Relaxed point defects in Ba3Sc2O5Cu2Se2 (I4/mmm)

Each is one defect in a periodic cell, named by the atoms that it adds and removes. Nearby atoms may have rearranged, and its site needn't be the most stable one. Unless it was free, the lattice is the bulk crystal's, which may come from another functional.

Cu in place of one O atom (Ba27Cu19O44Sc18Se18, charge -1), loosely relaxed in r2SCAN:
126
Lattice="12.5265 0 0 0 12.5265 0 6.2632 6.2632 13.9269" pbc="T T T"
Ba 6.263 2.084 0.019
Ba 6.262 6.244 0.005
Ba 6.263 10.459 0.002
Sc 12.524 8.349 1.947
Sc 12.526 12.294 1.941
Sc 4.159 4.172 1.967
Sc 8.368 4.171 1.965
Sc 12.524 4.397 1.955
Sc 4.184 8.348 1.967
Sc 8.337 8.347 1.964
Sc 4.158 12.525 1.964
Sc 8.371 12.525 1.961
O 4.182 2.085 2.241
O 8.346 2.084 2.238
Cu 12.545 2.083 2.246
O 8.333 6.26 2.248
O 2.105 8.346 2.213
O 10.416 8.346 2.212
O 4.191 10.436 2.247
O 8.334 10.435 2.242
O 2.083 4.206 2.256
O 6.264 4.164 2.256
O 10.443 4.205 2.253
O 4.191 6.261 2.251
O 6.261 8.347 2.284
O 2.082 12.485 2.253
O 6.265 12.53 2.251
O 10.444 12.484 2.254
O 12.526 6.359 2.401
O 12.525 10.336 2.409
Ba 6.262 2.082 3.981
Ba 6.261 6.247 3.975
Ba 2.108 6.279 4.005
Ba 10.414 6.281 4
Ba 2.108 10.415 4.002
Ba 6.263 10.447 3.969
Ba 10.414 10.412 3.998
Ba 2.224 2.083 4.13
Ba 10.316 2.078 4.113
Se 4.183 4.192 5.625
Se 8.351 4.194 5.62
Se 12.519 4.176 5.568
Se 4.189 8.347 5.573
Se 8.335 8.341 5.569
Se 4.184 12.488 5.631
Se 8.344 12.488 5.623
Se 12.522 12.512 5.576
Se 12.521 8.345 5.655
Cu 6.276 4.181 6.979
Cu 10.485 4.238 6.994
Cu 14.542 4.237 6.989
Cu 12.509 6.187 6.975
Cu 4.183 6.282 6.975
Cu 8.368 6.281 6.983
Cu 6.272 8.379 6.98
Cu 10.394 8.367 6.991
Cu 14.643 8.386 6.995
Cu 4.194 10.389 6.989
Cu 8.347 10.389 6.997
Cu 12.51 10.487 6.975
Cu 6.273 12.532 6.992
Cu 10.482 12.492 6.984
Cu 14.546 12.486 6.981
Cu 4.216 14.6 6.997
Cu 8.328 14.602 6.999
Cu 12.511 14.609 6.956
Se 14.616 14.62 8.346
Se 6.266 6.28 8.377
Se 10.424 6.296 8.422
Se 14.632 6.297 8.401
Se 6.265 10.436 8.405
Se 10.415 10.428 8.42
Se 14.634 10.432 8.411
Se 6.264 14.621 8.395
Se 10.432 14.622 8.359
Ba 12.529 8.352 9.926
Ba 8.365 12.534 9.927
Ba 12.527 12.525 9.927
Ba 16.685 12.533 9.922
Ba 8.364 16.703 9.922
Ba 12.529 16.712 9.929
Ba 16.685 16.704 9.917
Ba 8.326 8.351 9.983
Ba 16.725 8.352 9.98
O 6.261 12.561 11.539
O 6.261 16.669 11.526
O 10.447 8.351 11.631
O 14.604 8.352 11.627
O 12.527 10.444 11.648
O 12.526 14.618 11.602
O 8.355 6.245 11.669
O 16.698 6.247 11.665
O 12.528 6.262 11.652
O 8.355 10.458 11.671
O 16.697 10.457 11.671
O 10.445 12.529 11.668
O 14.606 12.528 11.666
O 8.368 14.617 11.685
O 16.681 14.617 11.681
O 10.444 16.702 11.667
O 14.608 16.702 11.668
O 6.263 8.347 11.786
Sc 6.263 6.207 11.944
Sc 10.447 6.271 11.92
Sc 14.607 6.272 11.92
Sc 10.449 10.434 11.92
Sc 14.604 10.434 11.921
Sc 6.263 10.494 11.943
Sc 6.26 14.616 11.896
Sc 10.464 14.616 11.921
Sc 14.587 14.614 11.919
O 10.458 6.257 13.908
O 14.598 6.26 13.905
Ba 8.372 8.358 13.86
Ba 16.688 8.357 13.863
O 10.457 10.444 13.908
O 14.596 10.442 13.908
O 6.261 10.781 13.874
Ba 8.394 12.553 13.859
Ba 16.656 12.551 13.857
O 6.261 14.615 13.886
O 10.498 14.612 13.907
O 14.552 14.61 13.905
Ba 8.401 16.672 13.857
Ba 16.651 16.671 13.852
O 6.259 18.409 13.869

Cu in place of one O atom (Ba27Cu19O44Sc18Se18, charge -3), loosely relaxed in r2SCAN:
126
Lattice="12.5265 0 0 0 12.5265 0 6.2632 6.2632 13.9269" pbc="T T T"
O 8.389 0.012 0.018
Ba 6.257 2.072 0.003
Ba 10.407 2.104 0.03
O 12.512 4.121 0.012
O 8.297 4.227 0.007
Ba 6.258 6.263 0.001
Ba 10.448 6.263 0.003
O 8.296 8.298 0.001
Ba 10.399 10.413 0.001
Cu 0.004 12.523 0.002
Sc 4.167 4.197 1.984
Sc 8.319 4.199 1.991
Sc 12.506 4.177 2.01
Sc 8.319 8.349 1.986
Sc 4.162 8.353 1.979
Sc 12.508 8.39 1.983
Sc 4.126 12.536 1.98
Sc 8.334 12.539 2.019
O 4.168 2.103 2.227
O 2.08 4.198 2.227
O 10.401 4.216 2.25
O 10.411 8.344 2.231
O 2.074 8.356 2.232
O 4.162 10.442 2.23
O 8.315 10.436 2.229
O 8.302 2.116 2.253
O 6.239 4.196 2.294
O 4.156 6.276 2.283
O 8.318 6.277 2.298
O 12.507 6.281 2.253
O 6.24 8.359 2.284
O 6.233 12.535 2.257
O 12.478 10.429 2.392
O 2.079 12.555 2.363
Sc 12.424 12.598 2.404
O 12.472 2.184 2.52
O 10.325 12.562 2.539
Ba 2.095 2.132 4.036
Ba 6.23 2.099 4.01
Ba 2.058 6.284 4.006
Ba 6.236 6.28 4.033
Ba 10.416 6.282 4.011
Ba 2.078 10.435 4.013
Ba 6.228 10.457 4.006
Ba 10.357 2.166 4.096
Ba 10.377 10.406 4.052
Se 4.124 8.379 5.545
Se 4.141 4.198 5.555
Se 8.308 4.203 5.606
Se 12.518 4.204 5.603
Se 8.313 8.378 5.581
Se 12.508 8.38 5.589
Se 4.127 12.54 5.571
Se 8.306 12.532 5.585
Se 12.494 12.541 5.591
Cu 4.231 6.308 6.94
Cu 6.199 8.305 6.928
Cu 4.192 10.461 6.938
Cu 6.205 12.487 6.949
Cu 4.191 14.639 6.935
Cu 6.185 4.173 6.957
Cu 10.413 4.177 6.965
Cu 14.595 4.155 6.988
Cu 8.359 6.314 6.973
Cu 12.539 6.301 6.966
Cu 10.403 8.298 6.954
Cu 14.574 8.337 6.98
Cu 8.373 10.489 6.982
Cu 12.546 10.49 6.996
Cu 10.421 12.478 6.966
Cu 14.523 12.492 6.985
Cu 8.378 14.61 6.968
Cu 12.593 14.613 6.979
Se 6.274 6.253 8.33
Se 14.635 6.255 8.346
Se 6.259 10.414 8.337
Se 6.263 14.584 8.321
Se 10.476 14.586 8.333
Se 10.466 6.254 8.352
Se 10.454 10.412 8.358
Se 14.643 10.416 8.372
Se 14.645 14.594 8.369
Ba 8.419 16.622 9.829
Ba 12.547 8.335 9.922
Ba 8.395 8.383 9.875
Ba 16.693 8.354 9.911
Ba 8.359 12.508 9.915
Ba 12.543 12.512 9.898
Ba 16.718 12.506 9.918
Ba 12.547 16.687 9.92
Ba 16.68 16.662 9.888
O 8.452 6.227 11.375
O 6.302 16.607 11.404
Sc 6.354 6.192 11.526
O 6.296 8.361 11.536
O 16.698 6.236 11.57
O 12.537 10.431 11.645
O 10.457 12.513 11.628
O 14.623 12.515 11.645
O 12.539 14.593 11.636
O 12.542 6.256 11.67
O 14.615 8.348 11.692
O 10.46 8.354 11.697
O 8.365 10.447 11.697
O 16.702 10.435 11.69
O 6.268 12.51 11.674
O 8.375 14.574 11.678
O 16.697 14.593 11.694
O 10.473 16.674 11.677
O 14.609 16.688 11.699
Sc 10.441 6.251 11.907
Sc 14.648 6.255 11.947
Sc 6.268 10.401 11.942
Sc 10.458 10.441 11.94
Sc 14.617 10.435 11.948
Sc 6.27 14.614 11.916
Sc 10.46 14.59 11.935
Sc 14.612 14.594 11.944
Ba 8.38 8.384 13.924
O 10.484 10.491 13.925
Ba 8.328 12.527 13.923
O 10.484 14.563 13.92
O 6.263 14.67 13.914
Ba 8.375 16.678 13.895
Ba 12.519 16.719 13.925
O 10.385 18.779 13.908

Cu in place of one O atom (Ba27Cu19O44Sc18Se18, charge +2, atomic moments summing to 0.6 μB), loosely relaxed in r2SCAN:
126
Lattice="12.5265 0 0 0 12.5265 0 6.2632 6.2632 13.9269" pbc="T T T"
Ba 6.287 6.25 0.019
O 8.359 8.35 0.001
Ba 6.285 10.452 0.017
Sc 12.586 4.335 1.921
Sc 12.532 8.35 1.942
Sc 12.585 12.364 1.919
Sc 8.38 4.107 1.966
Sc 4.183 4.163 1.965
Sc 4.188 8.349 1.98
Sc 8.39 8.349 1.98
Sc 4.183 12.538 1.965
Sc 8.379 12.595 1.964
Cu 11.124 2.089 2.181
O 6.294 4.156 2.205
O 8.436 6.209 2.229
O 2.094 8.349 2.237
O 4.177 10.452 2.25
O 8.436 10.492 2.225
O 6.293 12.543 2.204
O 4.183 2.087 2.258
O 10.556 3.96 2.329
O 2.055 4.1 2.265
O 4.177 6.249 2.253
O 12.515 6.284 2.255
O 6.299 8.35 2.256
O 10.458 8.351 2.266
O 12.514 10.416 2.251
O 2.054 12.599 2.261
O 10.556 12.741 2.327
O 8.385 2.087 2.437
Ba 2.123 2.085 4.029
Ba 6.248 2.086 3.988
Ba 6.283 6.248 3.958
Ba 10.444 6.249 3.988
Ba 2.113 6.281 3.993
Ba 2.113 10.42 3.984
Ba 6.284 10.452 3.956
Ba 10.441 10.452 3.989
Ba 10.226 14.61 4.659
Se 12.529 8.347 5.549
Se 8.376 8.351 5.503
Se 4.155 4.167 5.552
Se 12.538 4.183 5.582
Se 4.204 8.35 5.564
Se 4.151 12.532 5.551
Se 12.534 12.507 5.581
Se 8.278 4.245 5.695
Se 8.274 12.456 5.704
Cu 4.193 6.256 6.941
Cu 10.442 8.347 6.939
Cu 6.332 8.355 6.947
Cu 4.189 10.441 6.932
Cu 6.148 4.135 7.001
Cu 14.612 4.162 6.983
Cu 10.467 4.36 7.027
Cu 12.504 6.282 6.966
Cu 8.399 6.377 6.987
Cu 14.613 8.384 6.953
Cu 8.396 10.318 6.996
Cu 12.51 10.406 6.972
Cu 10.461 12.341 7.033
Cu 14.608 12.524 6.976
Cu 6.146 12.552 7.005
Cu 4.183 14.61 6.969
Cu 12.671 14.607 7.006
Cu 8.14 14.625 7.082
Se 10.438 14.618 8.247
Se 14.612 6.268 8.337
Se 6.273 6.262 8.361
Se 10.451 6.314 8.425
Se 6.27 10.434 8.365
Se 10.453 10.382 8.428
Se 14.612 10.445 8.356
Se 14.647 14.616 8.403
Se 6.197 14.614 8.467
Ba 16.712 8.351 9.836
Ba 12.543 8.35 9.941
Ba 8.367 12.535 9.918
Ba 12.524 12.535 9.937
Ba 16.69 12.511 9.941
Ba 8.368 16.691 9.921
Ba 12.526 16.696 9.938
Ba 16.688 16.719 9.942
Ba 8.344 8.349 9.951
O 16.704 6.269 11.638
O 14.627 8.35 11.611
O 16.704 10.434 11.642
O 6.27 12.532 11.634
O 12.535 14.616 11.639
O 6.269 16.696 11.635
O 8.361 6.253 11.654
O 12.532 6.263 11.674
O 6.264 8.35 11.663
O 10.441 8.35 11.699
O 8.362 10.447 11.654
O 12.532 10.439 11.673
O 10.443 12.532 11.663
O 14.615 12.524 11.694
O 8.368 14.614 11.682
O 16.695 14.614 11.694
O 10.443 16.696 11.664
O 14.615 16.705 11.695
Sc 6.289 6.236 11.894
Sc 10.451 6.255 11.924
Sc 14.594 6.251 11.914
Sc 10.451 10.446 11.923
Sc 6.288 10.465 11.896
Sc 14.594 10.451 11.913
Sc 6.266 14.614 11.906
Sc 10.47 14.614 11.94
Sc 14.603 14.614 11.938
Ba 16.668 8.35 13.45
Ba 8.395 8.35 13.823
Ba 8.401 12.561 13.841
Ba 16.684 12.551 13.835
Ba 8.401 16.666 13.839
Ba 16.683 16.676 13.833
O 10.427 6.26 13.915
O 14.661 6.335 13.909
Ba 12.507 8.35 13.893
O 10.428 10.441 13.915
O 14.662 10.366 13.91
O 6.285 10.477 13.89
O 6.265 14.613 13.895
O 10.471 14.613 13.925
O 6.286 18.751 13.888

Cu in place of one O atom (Ba27Cu19O44Sc18Se18, charge -2, atomic moments summing to 1.9 μB), relaxed in r2SCAN:
126
Lattice="12.5265 0 0 0 12.5265 0 6.2632 6.2632 13.9269" pbc="T T T"
O 4.137 0 0.002
O 8.377 0 0
Cu 12.522 0.001 -0.001
Ba 2.117 2.122 0.003
Ba 6.258 2.067 -0.001
O 12.52 4.14 0
O 4.256 4.263 0
O 8.258 4.264 0.001
Ba 2.061 6.264 0
Ba 6.258 6.263 0
Ba 10.454 6.263 -0.001
O 4.258 8.262 -0.001
O 8.26 8.264 0
O 12.52 8.387 -0.001
Ba 2.114 10.407 0.006
Ba 6.256 10.459 0.002
Sc 4.179 4.193 1.978
Sc 8.326 4.191 1.978
Sc 12.517 4.16 1.996
Sc 4.179 8.339 1.976
Sc 8.325 8.339 1.978
Sc 12.516 8.376 1.996
Sc 4.144 12.53 1.999
Sc 8.358 12.529 1.997
O 4.187 2.107 2.237
O 8.314 2.107 2.237
O 2.093 4.203 2.236
O 10.412 4.204 2.236
O 2.093 8.332 2.236
O 10.411 8.331 2.235
O 4.187 10.425 2.237
O 8.314 10.425 2.235
O 6.251 4.19 2.308
O 4.174 6.266 2.31
O 8.327 6.266 2.309
O 12.515 6.269 2.265
O 6.251 8.343 2.309
O 6.251 12.53 2.269
Sc 12.51 12.534 2.318
O 12.513 2.163 2.479
O 12.513 10.374 2.482
O 2.145 12.532 2.482
O 10.356 12.531 2.478
Ba 2.103 2.129 4.014
Ba 6.248 2.094 3.974
Ba 10.391 2.13 4.012
Ba 2.07 6.266 3.973
Ba 6.249 6.267 4.009
Ba 10.423 6.267 3.97
Ba 2.104 10.414 4.013
Ba 6.249 10.445 3.973
Ba 10.387 10.412 4.01
Se 4.145 4.194 5.575
Se 8.319 4.191 5.582
Se 12.494 4.207 5.579
Se 4.148 8.36 5.583
Se 8.317 8.369 5.586
Se 12.494 8.355 5.565
Se 4.153 12.542 5.57
Se 8.312 12.543 5.564
Se 12.489 12.546 5.577
Cu 12.539 10.465 6.938
Cu 14.547 12.5 6.947
Cu 6.209 4.156 6.968
Cu 10.398 4.174 6.967
Cu 14.558 4.158 6.967
Cu 4.208 6.291 6.982
Cu 8.386 6.291 6.971
Cu 12.528 6.3 6.964
Cu 6.226 8.328 6.989
Cu 10.404 8.295 6.958
Cu 14.551 8.328 6.971
Cu 4.213 10.466 6.953
Cu 8.378 10.493 6.974
Cu 6.227 12.486 6.952
Cu 10.392 12.499 6.958
Cu 4.21 14.631 6.953
Cu 8.385 14.617 6.963
Cu 12.555 14.639 6.957
Se 6.282 6.246 8.346
Se 10.458 10.421 8.346
Se 14.621 10.43 8.345
Se 6.278 14.583 8.342
Se 10.459 14.601 8.35
Se 14.627 14.598 8.348
Se 10.461 6.249 8.37
Se 14.609 6.25 8.352
Se 6.276 10.436 8.357
Ba 8.387 8.379 9.917
Ba 16.67 8.376 9.912
Ba 12.529 12.524 9.92
Ba 8.384 16.66 9.913
Ba 16.671 16.663 9.91
Ba 12.528 8.345 9.957
Ba 8.353 12.523 9.956
Ba 16.706 12.524 9.951
Ba 12.529 16.697 9.955
O 8.42 6.258 11.447
O 16.631 6.259 11.445
O 6.263 8.416 11.443
O 6.263 16.627 11.445
Sc 6.266 6.257 11.608
O 12.527 10.448 11.619
O 10.45 12.524 11.617
O 14.604 12.524 11.619
O 12.527 14.6 11.619
O 12.525 6.26 11.66
O 10.462 8.365 11.692
O 14.59 8.365 11.69
O 8.367 10.46 11.692
O 16.685 10.458 11.689
O 6.263 12.522 11.66
O 8.366 14.587 11.69
O 16.685 14.588 11.688
O 10.462 16.683 11.691
O 14.59 16.684 11.691
Sc 10.417 6.261 11.931
Sc 14.632 6.261 11.929
Sc 6.262 10.415 11.929
Sc 10.453 10.452 11.949
Sc 6.261 14.631 11.929
Sc 10.452 14.599 11.949
Sc 14.6 14.598 11.949
Sc 14.6 10.451 11.95
Ba 16.664 8.382 13.921
Ba 16.662 16.67 13.924

Cu in place of one Se atom (Ba27Cu19O45Sc18Se17, charge +1), loosely relaxed in r2SCAN:
126
Lattice="12.5265 0 0 0 12.5265 0 6.2632 6.2632 13.9269" pbc="T T T"
O 4.161 -0.001 0
Ba 6.264 2.082 0.006
O 0 4.163 0
O 8.349 4.176 -0.001
Ba 2.085 6.264 0.007
Ba 6.263 6.263 0.004
Ba 10.441 6.262 0.004
O 0 8.364 -0.001
O 8.35 8.351 0.001
Ba 6.262 10.442 0.004
O 8.365 12.525 0
Sc 4.176 4.176 1.979
Sc 8.349 4.176 1.98
Sc 12.527 4.169 1.981
Sc 4.176 8.348 1.979
Sc 8.349 8.349 1.982
Sc 12.527 8.353 1.981
Sc 4.171 12.526 1.981
Sc 8.355 12.525 1.981
Sc 12.526 12.524 1.953
O 4.173 2.086 2.263
O 8.355 2.086 2.261
O 12.525 2.076 2.287
O 2.087 4.171 2.264
O 6.262 4.173 2.256
O 10.439 4.173 2.259
O 4.176 6.262 2.257
O 8.352 6.263 2.254
O 12.525 6.261 2.252
O 2.087 8.355 2.261
O 6.262 8.351 2.256
O 10.439 8.353 2.259
O 4.173 10.439 2.26
O 8.355 10.439 2.26
O 12.526 10.445 2.285
O 2.079 12.525 2.286
O 6.263 12.525 2.252
O 10.448 12.526 2.286
Ba 2.087 2.087 3.976
Ba 6.265 2.088 3.969
Ba 10.438 2.094 3.972
Ba 2.086 6.267 3.965
Ba 6.265 6.26 3.981
Ba 10.437 6.265 3.966
Ba 2.09 10.439 3.971
Ba 6.264 10.439 3.965
Ba 10.436 10.437 3.973
Se 8.344 8.344 5.542
Se 4.18 4.181 5.557
Se 8.348 4.176 5.557
Se 12.524 4.167 5.565
Se 4.177 8.349 5.557
Se 12.524 8.376 5.556
Se 4.168 12.522 5.565
Se 8.375 12.525 5.555
Cu 12.532 12.536 5.865
Cu 10.413 8.295 6.947
Cu 8.295 10.414 6.947
Cu 6.277 4.182 6.967
Cu 10.405 4.212 6.955
Cu 14.628 4.22 6.953
Cu 4.182 6.277 6.967
Cu 8.377 6.276 6.969
Cu 12.509 6.281 6.957
Cu 14.619 8.303 6.958
Cu 6.276 8.377 6.971
Cu 4.216 10.406 6.957
Cu 12.516 10.402 6.988
Cu 6.282 12.509 6.958
Cu 10.398 12.516 6.989
Cu 14.669 12.515 6.99
Cu 4.229 14.63 6.953
Cu 8.309 14.621 6.959
Cu 12.519 14.672 6.992
Se 10.441 10.44 8.305
Se 14.599 10.442 8.301
Se 10.445 14.598 8.303
Se 14.604 14.6 8.298
Se 6.274 6.272 8.355
Se 10.447 6.255 8.378
Se 14.605 6.255 8.365
Se 6.256 10.447 8.38
Se 6.262 14.605 8.366
Ba 12.525 12.523 9.939
Ba 16.71 16.705 9.948
Ba 8.346 8.348 9.953
Ba 12.524 8.346 9.964
Ba 16.707 8.345 9.952
Ba 8.345 12.525 9.962
Ba 16.705 12.528 9.958
Ba 8.345 16.703 9.952
Ba 12.527 16.703 9.958
O 14.611 12.527 11.65
O 12.528 14.612 11.649
O 8.351 6.263 11.661
O 12.526 6.261 11.673
O 16.701 6.263 11.66
O 6.262 8.351 11.662
O 10.436 8.353 11.66
O 14.614 8.353 11.658
O 8.354 10.438 11.66
O 12.527 10.441 11.652
O 16.699 10.439 11.656
O 6.262 12.527 11.673
O 10.441 12.526 11.651
O 8.354 14.614 11.659
O 16.7 14.615 11.657
O 6.263 16.701 11.661
O 10.439 16.699 11.656
O 14.615 16.7 11.655
Sc 6.262 6.263 11.928
Sc 10.437 6.263 11.944
Sc 14.615 6.263 11.945
Sc 6.263 10.437 11.945
Sc 10.443 10.442 11.949
Sc 14.611 10.443 11.949
Sc 6.264 14.616 11.945
Sc 10.444 14.611 11.948
Sc 14.612 14.612 11.952
O 6.262 6.262 13.91
Ba 8.354 8.354 13.92
Ba 16.696 8.357 13.916
O 10.439 10.438 13.925
O 10.441 14.613 13.925
Ba 8.357 16.695 13.916
Ba 16.696 16.695 13.914

Cu in place of one Se atom (Ba27Cu19O45Sc18Se17, charge -1), relaxed in r2SCAN:
126
Lattice="12.5265 0 0 0 12.5265 0 6.2632 6.2632 13.9269" pbc="T T T"
Ba 2.058 2.057 0.036
Ba 10.47 2.056 0.033
O 4.176 4.174 0.01
O 8.351 4.173 0.01
Ba 6.263 6.263 0.01
O 4.177 8.348 0.008
O 8.351 8.349 0.011
Ba 2.058 10.466 0.033
Ba 10.469 10.467 0.028
Sc 4.17 4.168 1.997
Sc 8.356 4.167 1.996
Sc 12.527 4.184 1.962
Sc 12.526 8.337 1.962
Sc 4.169 8.355 1.995
Sc 8.356 8.353 1.997
Sc 4.186 12.525 1.962
Sc 8.34 12.524 1.963
O 12.529 2.12 2.142
O 12.528 10.402 2.138
O 2.123 12.524 2.138
O 10.406 12.522 2.142
Sc 12.529 12.524 2.069
O 4.182 2.084 2.262
O 8.347 2.082 2.261
O 2.086 4.18 2.261
O 6.264 4.172 2.267
O 10.442 4.179 2.261
O 4.176 6.262 2.266
O 8.353 6.26 2.266
O 12.526 6.261 2.297
O 2.085 8.342 2.258
O 6.263 8.349 2.266
O 10.441 8.343 2.26
O 4.182 10.44 2.258
O 8.346 10.439 2.258
O 6.263 12.524 2.295
Ba 2.063 2.062 3.964
Ba 6.264 2.071 3.991
Ba 10.468 2.058 3.962
Ba 2.073 6.264 3.989
Ba 6.264 6.261 3.984
Ba 10.453 6.264 3.99
Ba 2.062 10.465 3.962
Ba 6.265 10.453 3.987
Ba 10.463 10.461 3.967
Cu 12.519 12.52 5.172
Se 8.346 8.343 5.544
Se 12.527 4.113 5.635
Se 4.184 4.183 5.552
Se 8.354 4.178 5.557
Se 4.182 8.353 5.553
Se 12.525 8.434 5.642
Se 4.106 12.521 5.636
Se 8.435 12.523 5.643
Cu 6.278 12.509 6.945
Cu 6.279 4.177 6.967
Cu 10.408 4.182 6.967
Cu 14.645 4.198 6.954
Cu 4.179 6.279 6.966
Cu 8.371 6.271 6.978
Cu 12.51 6.282 6.95
Cu 10.399 8.299 6.97
Cu 14.651 8.344 6.972
Cu 6.276 8.379 6.972
Cu 4.185 10.404 6.965
Cu 8.3 10.397 6.969
Cu 12.525 10.805 7.006
Cu 10.809 12.539 7.011
Cu 14.235 12.549 7.012
Cu 12.527 14.283 6.991
Cu 4.199 14.637 6.957
Cu 8.35 14.645 6.972
Se 10.433 6.249 8.388
Se 6.268 6.271 8.36
Se 14.617 6.262 8.364
Se 6.248 10.434 8.388
Se 10.403 10.405 8.355
Se 14.629 10.429 8.366
Se 6.264 14.616 8.365
Se 10.419 14.637 8.384
Se 14.636 14.64 8.371
Ba 12.525 8.362 9.929
Ba 8.362 12.523 9.93
Ba 16.688 12.527 9.93
Ba 12.528 16.691 9.933
Ba 8.347 8.344 9.97
Ba 16.704 8.345 9.965
Ba 12.522 12.523 9.989
Ba 8.345 16.707 9.968
Ba 16.709 16.709 9.967
O 12.529 6.263 11.615
O 6.262 12.526 11.613
O 8.358 6.262 11.685
O 16.696 6.264 11.677
O 6.262 8.357 11.679
O 10.443 8.351 11.665
O 14.609 8.351 11.665
O 8.351 10.443 11.667
O 12.525 10.433 11.685
O 16.698 10.442 11.664
O 10.433 12.524 11.685
O 14.615 12.525 11.685
O 8.351 14.609 11.667
O 12.527 14.617 11.685
O 16.699 14.61 11.66
O 6.264 16.694 11.682
O 10.443 16.698 11.668
O 14.61 16.699 11.663
Sc 10.453 6.26 11.93
Sc 14.604 6.26 11.931
Sc 6.26 10.451 11.93
Sc 6.261 14.601 11.932
Sc 6.264 6.263 11.962
Sc 10.432 10.431 11.954
Sc 14.619 10.432 11.953
Sc 10.433 14.618 11.951
Sc 14.62 14.619 11.954
O 6.26 6.264 13.916
O 10.508 6.263 13.907
O 14.549 6.261 13.908
Ba 12.528 8.359 13.922
O 6.262 10.503 13.908
Ba 8.36 12.527 13.921
Ba 16.691 12.524 13.918
O 6.26 14.544 13.908
Ba 12.525 16.689 13.918

Cu in place of one Se atom (Ba27Cu19O45Sc18Se17, charge -3), loosely relaxed in r2SCAN:
126
Lattice="12.5265 0 0 0 12.5265 0 6.2632 6.2632 13.9269" pbc="T T T"
O 12.524 0.005 0.002
Ba 10.466 2.062 0.045
O 4.177 4.175 0.011
O 8.353 8.352 0.009
Ba 2.063 10.464 0.048
Ba 2.052 2.053 0.066
Ba 10.475 10.477 0.059
Sc 4.162 4.161 2.004
Sc 8.344 4.181 1.962
Sc 12.536 4.189 1.968
Sc 4.179 8.346 1.964
Sc 12.517 8.334 1.965
Sc 8.363 8.363 2.002
Sc 4.19 12.536 1.968
Sc 8.335 12.517 1.966
O 12.527 2.13 2.125
O 12.529 10.396 2.12
O 2.129 12.525 2.125
O 10.396 12.527 2.121
Sc 12.528 12.525 2.106
O 8.318 2.091 2.192
O 10.436 4.208 2.191
O 2.09 8.319 2.189
O 4.206 10.436 2.189
O 4.179 2.087 2.279
O 2.087 4.178 2.276
O 6.26 4.177 2.27
O 4.177 6.26 2.27
O 8.347 6.266 2.269
O 12.529 6.262 2.3
O 6.266 8.347 2.269
O 10.439 8.345 2.271
O 8.347 10.439 2.269
O 6.262 12.527 2.299
Ba 6.265 2.075 3.995
Ba 10.432 2.094 3.952
Ba 2.076 6.265 3.993
Ba 6.26 6.261 3.971
Ba 10.452 6.259 3.988
Ba 2.091 10.434 3.962
Ba 6.258 10.45 3.985
Ba 10.507 10.507 4.036
Ba 2.015 2.015 4.056
Cu 12.521 12.527 5.15
Se 8.341 8.34 5.541
Se 4.181 4.179 5.564
Se 8.357 4.178 5.593
Se 12.512 4.185 5.619
Se 4.179 8.353 5.584
Se 12.53 8.35 5.605
Se 4.184 12.508 5.62
Se 8.343 12.529 5.6
Cu 12.646 10.731 6.795
Cu 14.309 12.383 6.822
Cu 10.703 12.658 6.777
Cu 12.354 14.32 6.805
Cu 12.508 6.279 6.948
Cu 6.276 12.508 6.947
Cu 10.433 4.03 7.001
Cu 6.271 4.183 6.974
Cu 14.619 4.214 6.986
Cu 4.18 6.272 6.97
Cu 8.357 6.28 6.985
Cu 10.406 8.299 6.964
Cu 6.28 8.366 6.978
Cu 14.596 8.494 6.98
Cu 4.048 10.421 6.992
Cu 8.3 10.407 6.964
Cu 4.218 14.616 6.989
Cu 8.509 14.594 6.983
Se 10.431 10.427 8.281
Se 14.615 14.614 8.292
Se 10.424 6.239 8.384
Se 6.262 6.268 8.381
Se 14.626 6.29 8.369
Se 6.244 10.427 8.385
Se 6.294 14.626 8.369
Se 14.697 10.364 8.613
Se 10.372 14.689 8.627
Ba 12.513 8.356 9.921
Ba 8.359 12.513 9.924
Ba 12.526 12.526 9.861
Ba 16.701 12.545 9.92
Ba 12.544 16.699 9.923
Ba 16.733 8.322 9.994
Ba 8.359 8.357 9.963
Ba 8.326 16.73 9.993
Ba 16.698 16.696 9.959
O 12.529 6.264 11.612
O 6.264 12.528 11.611
O 16.696 14.614 11.65
O 8.361 6.274 11.703
O 16.697 6.252 11.696
O 14.611 8.338 11.717
O 6.276 8.36 11.698
O 10.445 8.36 11.654
O 8.361 10.445 11.656
O 12.523 10.44 11.665
O 16.718 10.445 11.719
O 10.44 12.521 11.668
O 14.616 12.535 11.666
O 8.339 14.611 11.72
O 12.536 14.616 11.668
O 6.254 16.696 11.7
O 10.446 16.717 11.722
O 14.613 16.695 11.652
Sc 10.455 6.272 11.939
Sc 14.604 6.257 11.937
Sc 10.441 10.44 11.949
Sc 14.622 10.437 11.905
Sc 6.272 10.454 11.938
Sc 6.257 14.602 11.938
Sc 10.437 14.622 11.905
Sc 14.617 14.616 11.948
Sc 6.267 6.264 11.983
O 10.525 6.305 13.913
Ba 12.547 8.366 13.913
O 6.302 10.522 13.912
O 14.585 10.468 13.908
Ba 8.367 12.545 13.914
Ba 12.526 12.528 13.884
Ba 16.689 12.508 13.912
O 18.749 14.529 13.911
O 10.472 14.582 13.909
Ba 12.51 16.688 13.914
O 14.533 18.752 13.91
